Relaxed structures from a DFT study of interstitial H in amorphous In-Zn oxide (In:Zn = 2:1)

They can include metastable forms and reference structures, such as a clean host or a free molecule. Learned potentials proposed many of the starting structures, and made any amorphous part.

A periodic cell (HIn48O96Zn24, charge +1), relaxed in HSE06:
169
Lattice="13.0018 0 0 0 13.0018 0 0 0 13.0018" pbc="T T T"
O 6.802 12.998 0.026
O 3.967 4.073 0.113
O 6.809 5.325 0.096
O 4.415 11.354 0.081
In 8.822 4.807 0.274
O 4.617 7.48 0.354
Zn 2.689 2.794 0.731
Zn 12.552 3.896 0.722
O 7.745 2.905 0.958
O 2.209 6.213 1.081
O 9.808 12.495 1.104
In 5.683 3.446 1.163
Zn 0.296 6.7 1.29
O 4.359 1.681 1.374
Zn 5.993 6.499 1.379
In 2.884 8.261 1.473
Zn 10.031 10.477 1.586
O 10.998 3.087 1.686
O 12.027 10.511 1.752
In 7.761 12.587 1.811
O 0.001 0.747 1.905
In 10.768 1.105 1.935
O 4.698 9.53 2.014
O 12.781 5.141 2.202
Zn 4.569 11.442 2.172
O 9.328 5.112 2.267
O 4.964 5.048 2.537
O 7.026 7.519 2.645
O 0.89 8.143 2.566
O 2.277 3.107 2.711
O 2.997 12.36 2.697
In 2.869 5.215 2.773
O 10.17 8.607 2.944
O 8.723 11.103 2.934
Zn 12.527 12.143 2.944
O 8.684 1.073 2.976
In 8.418 3.204 3.038
O 6.078 12.304 3.123
In 3.376 1.338 3.293
Zn 0.609 2.037 3.273
O 6.363 2.927 3.272
In 11.19 4.502 3.329
O 3.471 7.35 3.264
In 12.178 9.085 3.288
In 8.841 6.765 3.543
In 5.325 8.28 3.627
O 11.19 0.297 3.929
Zn 8.752 9.587 4.032
Zn 6.175 1.199 4.064
O 0.204 10.84 4.15
In 5.854 4.652 4.422
O 1.589 0.804 4.538
O 9.896 3.18 4.528
O 12.638 3.224 4.492
O 7.871 4.976 4.472
In 1.853 7.89 4.531
In 2.184 11.679 4.465
O 2.853 9.741 4.641
In 9.275 12.638 4.566
O 2.244 5.627 4.802
O 10.541 5.966 4.779
O 4.502 1.596 4.951
O 5.469 6.724 5.105
In 6.366 11.438 5.138
O 8.486 8.101 5.178
O 12.819 8.315 5.168
O 7.307 0.364 5.37
O 5.749 9.385 5.391
O 8.37 10.912 5.578
In 11.268 2.114 5.746
In 0.801 4.457 5.684
O 4.425 11.843 5.831
Zn 11.452 7.145 6.039
In 9.243 4.605 6.067
In 12.974 10.271 6.196
O 5.075 4.342 6.298
O 10.946 10.692 6.316
O 9.81 0.742 6.363
In 3.894 6.087 6.406
In 6.849 7.627 6.413
In 3.893 9.865 6.437
O 2.771 7.901 6.544
O 1.501 11.705 6.516
Zn 4.428 0.664 6.634
In 1.388 0.828 6.64
O 1.627 2.956 6.725
Zn 9.314 9.43 6.683
O 12.975 5.985 6.858
O 11.015 3.846 7.012
In 7.872 1.15 7.205
O 8.049 5.986 7.181
O 12.36 0.927 7.253
O 8.058 3.227 7.455
O 10.47 7.979 7.537
In 10.846 12.324 7.539
O 5.957 0.571 7.92
O 0.312 9.191 7.908
O 2.985 1.073 8.031
In 6.38 4.723 7.955
O 5.306 6.74 8.019
In 1.241 7.338 7.958
O 7.768 8.72 7.958
O 2.654 5.504 8.085
O 4.722 10.207 8.325
In 2.716 3.36 8.432
O 8.824 12.531 8.418
In 12.073 4.95 8.497
In 8.874 6.995 8.927
H 8.223 11.888 8.919
O 4.89 3.524 8.964
Zn 5.487 11.934 8.987
Zn 12.518 1.864 9.071
In 11.62 8.954 9.098
O 11.474 11.215 9.172
O 0.415 3.596 9.279
In 9.011 3.646 9.521
O 10.289 5.365 9.494
In 6.447 9.193 9.513
In 5.744 1.79 9.649
In 3.82 6.506 9.575
O 12.75 6.812 9.608
O 2.491 8.099 9.559
O 10.657 2.164 9.663
O 7.534 5.106 9.691
Zn 3.413 9.816 9.765
O 7.081 11.168 9.824
Zn 9.444 0.694 9.859
O 7.794 1.897 9.901
O 0.535 0.55 10.114
In 2.634 0.626 10.135
In 0.25 11.464 10.163
O 10.207 8.078 10.334
O 2.359 11.34 10.298
O 4.692 0.13 10.42
O 2.763 2.785 10.461
O 7.525 7.721 10.606
O 12.942 9.439 10.77
O 4.871 9.13 10.876
O 4.856 5.618 11.018
Zn 1.099 4.048 11.137
Zn 4.37 3.709 11.191
O 2.113 5.824 11.173
Zn 6.725 6.005 11.236
In 1.127 7.67 11.172
In 11.223 6.336 11.298
O 8.918 12.96 11.495
Zn 11.071 2.747 11.599
O 9.215 3.417 11.744
Zn 7.512 11.595 11.668
O 5.73 2.281 11.813
O 12.062 4.464 11.858
In 8.956 8.572 11.99
In 7.838 1.783 12.144
Zn 10.504 12.274 12.34
O 2.558 0.377 12.362
In 2.426 11.216 12.444
O 0.29 11.665 12.363
O 11.445 1.049 12.454
In 4.748 0.469 12.647
Zn 3.537 5.929 12.599
O 9.579 6.626 12.57
O 10.345 10.126 12.605
O 12.569 7.503 12.668
O 7.431 9.893 12.679
In 0.462 0.787 12.78
In 12.453 9.693 12.844
O 0.984 2.849 12.858
O 1.902 9.223 12.867
In 5.417 9.386 12.878

A periodic cell (HIn48O96Zn24, charge -1), relaxed in r2SCAN:
169
Lattice="13.0018 0 0 0 13.0018 0 0 0 13.0018" pbc="T T T"
O 4.379 11.313 0.024
O 3.948 4.017 0.107
O 6.787 5.252 0.107
O 6.766 12.931 0.088
In 8.834 4.75 0.254
O 4.615 7.419 0.327
Zn 2.675 2.726 0.721
Zn 12.596 3.904 0.717
O 7.748 2.89 0.945
O 2.203 6.193 1.048
O 9.813 12.286 1.14
In 5.688 3.441 1.172
Zn 0.294 6.713 1.276
O 4.372 1.672 1.383
Zn 5.999 6.48 1.354
In 2.901 8.244 1.451
O 11.011 3.147 1.648
O 0.082 0.753 1.829
In 10.809 1.107 1.762
Zn 9.978 10.321 1.814
O 12.041 10.578 1.761
In 7.813 12.47 1.856
O 4.704 9.529 1.963
Zn 4.585 11.434 2.121
O 12.87 5.142 2.209
O 9.35 5.177 2.228
O 4.969 5.051 2.525
O 0.956 8.151 2.528
O 7.021 7.519 2.568
O 3.029 12.369 2.646
O 2.266 3.096 2.701
O 10.306 8.566 2.747
O 8.77 1.136 2.802
In 2.864 5.2 2.751
Zn 12.575 12.175 2.916
In 8.444 3.266 3.017
O 6.081 12.32 3.085
Zn 0.57 2.001 3.247
O 3.531 7.326 3.237
In 3.381 1.343 3.3
O 6.382 2.963 3.284
In 11.211 4.552 3.292
In 12.249 9.123 3.26
In 8.943 6.975 3.396
O 8.776 11.164 3.42
In 5.368 8.314 3.599
O 11.342 0.502 3.831
Zn 6.172 1.251 4.068
O 0.278 10.868 4.131
In 5.892 4.745 4.415
O 7.905 5.052 4.412
In 2.238 11.659 4.427
O 1.599 0.791 4.51
O 9.923 3.225 4.504
O 12.695 3.273 4.46
In 1.892 7.888 4.51
O 2.955 9.717 4.523
In 9.407 12.908 4.457
O 10.573 6.005 4.719
O 2.336 5.655 4.795
O 4.51 1.628 4.98
O 8.664 8.217 5.039
O 12.833 8.321 5.123
Zn 9.321 9.972 5.094
In 6.436 11.484 5.076
O 5.596 6.816 5.16
O 7.396 0.451 5.287
O 5.801 9.438 5.35
In 0.927 4.443 5.643
In 11.348 2.231 5.739
O 4.423 11.869 5.733
O 10.916 10.949 5.762
In 9.237 4.684 6.015
Zn 11.476 7.15 5.992
In 12.916 10.32 6.225
O 8.078 11.013 6.243
O 9.855 0.88 6.271
O 5.102 4.421 6.314
In 7.116 7.831 6.293
In 3.906 9.894 6.375
In 4.031 6.218 6.474
O 2.825 7.937 6.512
O 1.569 11.656 6.498
Zn 4.449 0.625 6.629
In 1.425 0.786 6.619
O 1.727 2.913 6.673
O 0.035 5.926 6.799
O 10.946 3.883 7.05
O 12.407 0.987 7.237
In 7.939 1.09 7.242
O 8.008 6.045 7.164
In 10.851 12.356 7.333
O 8.052 3.23 7.406
O 10.621 7.561 7.648
O 0.327 9.008 7.749
O 5.989 0.437 7.889
In 1.298 7.24 7.905
O 3.012 1.022 8.041
In 6.414 4.723 7.958
O 2.721 5.506 8.073
O 7.739 8.749 8.088
Zn 8.052 10.768 8.138
O 5.3 6.908 8.239
O 4.611 10.169 8.313
In 2.756 3.35 8.406
O 9.036 12.498 8.387
In 12.028 5.038 8.463
O 11.894 11.027 8.487
O 4.914 3.464 8.924
In 8.917 6.977 8.923
In 11.678 8.794 9.016
Zn 5.428 11.831 9.006
Zn 12.521 1.911 9.063
O 0.418 3.645 9.218
In 9.038 3.564 9.465
O 2.402 8.099 9.531
In 6.14 8.797 9.454
In 5.763 1.713 9.601
O 10.278 5.304 9.575
O 10.678 2.098 9.71
O 7.548 5.035 9.687
In 3.748 6.509 9.697
O 12.756 6.793 9.656
Zn 3.242 9.843 9.712
O 7.826 1.796 9.793
O 6.945 10.869 9.803
Zn 9.51 0.553 9.901
In 2.607 0.582 10.128
O 0.468 0.63 10.248
In 0.006 11.532 10.203
O 10.171 8.107 10.334
O 2.212 11.366 10.252
O 4.697 0.055 10.399
O 2.748 2.767 10.437
O 7.444 7.619 10.667
O 12.838 9.463 10.756
O 4.631 8.992 10.865
H 11.148 11.86 10.859
O 4.858 5.516 11.033
Zn 1.079 4.047 11.095
Zn 4.362 3.63 11.185
O 2.11 5.826 11.166
Zn 6.733 5.879 11.246
In 1.118 7.719 11.206
In 11.215 6.335 11.308
O 8.793 12.918 11.526
Zn 11.058 2.755 11.618
Zn 7.438 11.523 11.621
O 9.179 3.356 11.707
O 5.734 2.226 11.769
O 12.074 4.454 11.859
In 8.87 8.513 12.006
In 7.818 1.726 12.147
O 2.578 0.394 12.339
Zn 10.423 12.152 12.306
In 2.384 11.192 12.413
O 0.326 11.641 12.44
O 9.546 6.568 12.548
O 11.338 1.094 12.596
Zn 3.535 5.87 12.607
In 4.744 0.432 12.655
In 0.428 0.79 12.687
O 12.544 7.511 12.682
O 7.346 9.883 12.683
O 0.993 2.854 12.813
O 1.95 9.149 12.781
In 5.353 9.341 12.818
In 12.31 9.71 12.841
O 10.205 9.928 12.794

A periodic cell (HIn48O96Zn24, charge -1), relaxed in r2SCAN:
169
Lattice="13.0018 0 0 0 13.0018 0 0 0 13.0018" pbc="T T T"
O 4.403 11.328 0.005
O 6.764 0.003 0.077
O 3.925 4.049 0.109
O 6.757 5.256 0.105
In 8.81 4.802 0.241
O 4.612 7.444 0.288
Zn 2.659 2.742 0.707
Zn 12.584 3.914 0.686
O 7.746 2.937 0.93
O 2.203 6.226 1.012
In 5.673 3.455 1.163
Zn 0.298 6.725 1.244
O 9.798 12.182 1.182
Zn 5.975 6.495 1.34
O 4.344 1.699 1.364
In 2.917 8.281 1.403
O 11.012 3.14 1.627
In 10.792 1.094 1.737
Zn 10.04 10.262 1.677
O 12.091 10.578 1.728
O 0.072 0.757 1.809
In 7.777 12.397 1.831
O 4.726 9.534 1.921
Zn 4.561 11.436 2.08
O 9.366 5.21 2.202
O 12.867 5.153 2.175
O 4.968 5.065 2.52
O 7.027 7.531 2.537
O 0.952 8.17 2.496
O 3.009 12.384 2.616
O 8.762 1.13 2.719
O 2.255 3.118 2.687
In 2.863 5.222 2.712
O 10.285 8.63 2.732
Zn 12.583 12.187 2.899
In 8.436 3.265 2.98
O 6.026 12.38 3.038
Zn 0.566 2.019 3.211
O 3.531 7.346 3.194
In 12.254 9.146 3.25
In 3.372 1.355 3.282
O 6.374 2.958 3.27
In 11.206 4.554 3.256
In 8.93 6.992 3.389
In 5.37 8.324 3.567
O 8.534 11.237 3.604
O 11.326 0.507 3.808
Zn 6.138 1.236 4.042
O 0.272 10.887 4.127
O 12.691 3.288 4.426
In 5.894 4.74 4.406
O 7.908 5.037 4.365
In 2.239 11.673 4.399
In 9.378 12.986 4.425
O 1.58 0.802 4.484
O 9.917 3.208 4.469
In 1.905 7.917 4.47
O 2.976 9.739 4.483
O 10.568 6.016 4.68
O 2.342 5.676 4.762
O 4.487 1.653 4.97
O 8.665 8.237 5.036
In 6.539 11.466 4.993
O 5.606 6.829 5.137
O 12.849 8.339 5.103
Zn 9.316 9.997 5.146
O 7.383 0.482 5.292
O 5.821 9.445 5.309
In 0.937 4.454 5.599
In 11.363 2.23 5.711
O 10.914 10.971 5.745
O 4.494 11.878 5.685
Zn 11.497 7.148 5.94
In 9.237 4.668 5.971
In 12.914 10.35 6.222
O 9.843 0.909 6.262
O 5.111 4.44 6.308
In 7.103 7.886 6.29
In 3.943 9.932 6.329
In 4.025 6.23 6.427
O 8.036 10.94 6.354
O 2.838 7.963 6.475
O 1.595 11.667 6.475
Zn 4.481 0.61 6.599
In 1.43 0.797 6.594
O 1.714 2.923 6.642
O 0.037 5.936 6.762
O 10.968 3.899 6.991
O 8.007 6.051 7.072
O 12.404 0.985 7.214
In 7.928 1.121 7.242
In 10.812 12.367 7.32
O 8.051 3.271 7.448
O 10.635 7.636 7.569
O 0.33 9.035 7.741
In 1.297 7.268 7.843
O 5.992 0.462 7.904
O 3.023 1.042 8.013
In 6.414 4.799 7.964
O 2.695 5.497 8.007
O 5.279 6.893 8.237
O 7.69 8.668 8.188
Zn 8.013 10.786 8.221
O 4.618 10.18 8.286
In 2.779 3.343 8.36
In 12.068 5.009 8.427
O 9.017 12.548 8.403
O 11.882 11.039 8.451
In 8.992 6.952 8.772
O 4.94 3.511 8.913
Zn 12.501 1.908 9.042
In 11.661 8.814 8.998
Zn 5.415 11.841 9.015
O 0.435 3.628 9.192
In 9.009 3.624 9.489
O 10.313 5.306 9.509
O 2.409 8.078 9.492
In 6.068 8.806 9.509
In 5.747 1.741 9.601
In 3.705 6.439 9.647
O 12.723 6.804 9.622
Zn 3.185 9.859 9.628
O 10.669 2.143 9.705
O 7.61 5.279 9.672
O 7.808 1.86 9.834
Zn 9.51 0.6 9.912
O 6.93 10.885 9.856
In 2.596 0.601 10.101
O 0.456 0.653 10.236
O 2.185 11.393 10.184
In 12.985 11.552 10.179
O 10.053 8.106 10.258
O 4.686 0.077 10.386
O 2.761 2.783 10.4
O 12.835 9.463 10.706
H 11.144 11.921 10.812
O 4.544 9.172 10.885
O 4.849 5.524 11.011
Zn 1.073 4.028 11.07
O 2.097 5.811 11.126
In 1.101 7.7 11.148
Zn 4.349 3.643 11.196
O 7.071 7.886 11.152
Zn 6.701 5.979 11.278
In 11.189 6.338 11.272
O 8.818 12.962 11.548
Zn 11.041 2.751 11.622
Zn 7.428 11.594 11.647
O 9.173 3.41 11.697
O 5.712 2.256 11.769
O 12.059 4.455 11.829
In 8.86 8.583 12.013
In 7.807 1.765 12.151
O 2.577 0.4 12.304
In 2.436 11.184 12.334
Zn 10.419 12.112 12.303
O 0.36 11.648 12.396
O 9.524 6.608 12.501
In 4.731 0.448 12.65
O 11.318 1.071 12.598
Zn 3.53 5.896 12.576
O 12.542 7.489 12.633
In 0.427 0.782 12.67
O 10.318 9.935 12.683
O 0.981 2.852 12.787
O 1.859 9.174 12.769
In 5.491 9.315 12.764
In 12.442 9.7 12.828
O 7.445 10.076 12.884

A periodic cell (HIn48O96Zn24, charge -1), relaxed in HSE06:
169
Lattice="13.0018 0 0 0 13.0018 0 0 0 13.0018" pbc="T T T"
O 4.355 11.336 0.016
O 3.954 4.031 0.11
O 6.781 5.279 0.071
O 6.751 12.951 0.077
In 8.805 4.78 0.235
O 4.621 7.439 0.309
Zn 2.657 2.766 0.729
Zn 12.582 3.921 0.703
O 7.703 2.915 0.926
O 2.216 6.2 1.065
O 9.806 12.32 1.113
In 5.667 3.451 1.19
Zn 6.005 6.497 1.324
Zn 0.308 6.74 1.262
O 4.36 1.684 1.379
In 2.916 8.249 1.44
In 10.818 1.123 1.74
O 11.025 3.147 1.667
O 12.031 10.562 1.713
O 0.105 0.767 1.803
Zn 9.967 10.324 1.802
In 7.817 12.514 1.831
O 4.705 9.541 1.946
Zn 4.58 11.447 2.117
O 9.338 5.177 2.207
O 12.823 5.177 2.178
O 4.968 5.067 2.53
O 0.981 8.172 2.513
O 7.032 7.512 2.559
O 2.262 3.119 2.703
O 3.041 12.384 2.684
O 8.765 1.174 2.767
In 2.874 5.219 2.757
O 10.324 8.575 2.765
Zn 12.566 12.164 2.844
In 8.448 3.29 2.995
O 6.102 12.326 3.061
O 3.548 7.36 3.235
In 12.27 9.126 3.219
In 3.359 1.362 3.293
Zn 0.54 2.003 3.261
O 6.401 3.005 3.291
In 11.206 4.562 3.284
In 8.958 6.99 3.383
O 8.8 11.202 3.388
In 5.391 8.322 3.567
O 11.334 0.476 3.749
Zn 6.171 1.279 4.049
O 0.266 10.872 4.085
In 5.912 4.795 4.402
O 7.913 5.095 4.402
In 2.201 11.684 4.428
In 9.415 12.951 4.405
O 1.595 0.823 4.512
O 9.911 3.25 4.499
O 12.679 3.293 4.487
In 1.905 7.904 4.495
O 2.909 9.751 4.559
O 10.574 6.014 4.703
O 2.304 5.677 4.759
O 4.506 1.623 4.95
O 8.672 8.236 5.014
In 6.436 11.512 5.048
O 12.846 8.33 5.087
Zn 9.316 10.005 5.06
O 7.411 0.47 5.246
O 5.603 6.852 5.162
O 5.811 9.461 5.29
In 0.931 4.469 5.642
O 4.447 11.871 5.74
In 11.319 2.304 5.786
O 10.93 10.942 5.783
In 9.229 4.723 5.997
Zn 11.488 7.165 5.975
O 9.876 0.883 6.22
In 12.915 10.316 6.174
O 8.063 11.03 6.208
O 5.118 4.468 6.286
In 7.139 7.846 6.261
In 3.949 9.892 6.338
In 4.06 6.255 6.499
O 2.83 7.939 6.496
O 1.491 11.711 6.464
Zn 4.447 0.634 6.613
In 1.394 0.825 6.608
O 1.712 2.946 6.682
O 0.042 5.938 6.806
O 10.915 3.945 7.055
O 12.385 1.03 7.232
In 7.945 1.105 7.181
O 8.004 6.059 7.16
In 10.864 12.37 7.31
O 8.056 3.224 7.389
O 10.627 7.582 7.637
O 0.304 9.029 7.718
O 6.008 0.462 7.865
In 6.424 4.705 7.932
In 1.294 7.272 7.883
O 2.989 1.029 8.009
O 2.722 5.519 8.058
O 7.722 8.761 8.051
Zn 8.048 10.796 8.101
O 5.276 6.928 8.251
O 4.606 10.176 8.278
O 9.037 12.549 8.334
In 2.783 3.364 8.379
In 12.013 5.08 8.468
O 11.849 11.055 8.527
O 4.918 3.445 8.864
In 8.927 7.009 8.895
In 11.675 8.822 9.001
Zn 5.424 11.843 8.976
Zn 12.503 1.934 9.074
O 0.369 3.677 9.223
In 6.143 8.81 9.427
In 9.028 3.588 9.468
O 2.386 8.104 9.515
In 5.758 1.718 9.576
O 10.258 5.336 9.568
O 10.649 2.126 9.704
O 7.517 5.007 9.662
In 3.723 6.516 9.684
O 12.744 6.824 9.651
Zn 3.241 9.847 9.675
O 7.8 1.843 9.819
O 6.948 10.886 9.76
Zn 9.449 0.592 9.868
In 2.602 0.595 10.101
O 0.469 0.635 10.225
O 2.207 11.373 10.228
In 0.011 11.55 10.193
O 10.169 8.134 10.314
O 4.683 0.07 10.36
O 2.744 2.782 10.391
O 7.455 7.609 10.601
O 12.835 9.484 10.744
O 4.645 9.019 10.829
H 11.149 11.806 10.895
O 4.827 5.512 11.003
Zn 1.059 4.081 11.076
Zn 4.342 3.628 11.188
O 2.096 5.863 11.17
Zn 6.704 5.884 11.198
In 1.115 7.753 11.2
In 11.21 6.367 11.298
O 8.766 12.957 11.509
Zn 11.038 2.79 11.606
Zn 7.438 11.531 11.598
O 5.698 2.215 11.739
O 9.162 3.376 11.718
O 12.054 4.489 11.856
In 8.839 8.503 11.971
In 7.78 1.76 12.129
O 2.577 0.398 12.302
Zn 10.423 12.263 12.287
In 2.376 11.191 12.376
O 0.334 11.648 12.424
O 9.537 6.58 12.521
In 4.728 0.447 12.642
O 11.363 1.133 12.586
Zn 3.532 5.883 12.599
O 7.302 9.865 12.609
In 0.444 0.803 12.675
O 12.547 7.55 12.666
O 2.037 9.14 12.737
O 0.987 2.87 12.791
In 5.313 9.367 12.788
In 12.223 9.738 12.78
O 10.142 9.881 12.814
